Relaxed surfaces of Cs2Zr7Ta2C6Bi4 (R-3)

Miller indices refer to the conventional cell with roughly a = 5.8 Å, c = 48.0 Å. A slab's termination, or an adsorbate's site, needn't be the most stable one. Unless it was free, the lattice is the bulk crystal's, which may come from another functional.

A (0001) slab (4 Bi, 6 C, 2 Cs, 2 Ta and 7 Zr atoms), relaxed in RPBE:
21
Lattice="5.8437 0 0 -2.9219 5.0608 0 0 0 30.3024" pbc="T T F"
Cs 0 0 8.136
Bi 2.922 1.687 10.172
Bi 0 3.374 10.172
Zr 3.894 0 12.677
Zr 0.975 1.688 12.677
Zr -1.947 3.373 12.677
C 1.997 0 13.842
C -0.999 1.73 13.842
C 1.923 3.331 13.842
Zr 0 0 15.151
Ta 2.922 1.687 15.151
Ta 0 3.374 15.151
C 3.847 0 16.46
C 0.999 1.73 16.46
C -1.923 3.331 16.46
Zr 1.949 0 17.625
Zr -0.975 1.688 17.625
Zr 1.947 3.373 17.625
Bi 2.922 1.687 20.13
Bi 0 3.374 20.13
Cs 0 0 22.167

A (0001) slab with O added as an adsorbate (4 Bi, 6 C, 2 Cs, 1 O, 2 Ta and 7 Zr atoms), relaxed in RPBE with the first 18 atoms held:
22
Lattice="5.8437 0 0 -2.9219 5.0608 0 0 0 30.3024" pbc="T T F"
Cs 0 0 6.886
Bi 2.922 1.687 8.922
Bi 0 3.374 8.922
Zr 3.894 0 11.427
Zr 0.975 1.688 11.427
Zr -1.947 3.373 11.427
C 1.997 0 12.592
C -0.999 1.73 12.592
C 1.923 3.331 12.592
Zr 0 0 13.901
Ta 2.922 1.687 13.901
Ta 0 3.374 13.901
C 3.847 0 15.21
C 0.999 1.73 15.21
C -1.923 3.331 15.21
Zr 1.949 0 16.375
Zr -0.975 1.688 16.375
Zr 1.947 3.373 16.375
O 5.843 0 17.474
Bi 2.921 1.687 18.937
Bi 0 3.374 18.937
Cs 0 0 20.738
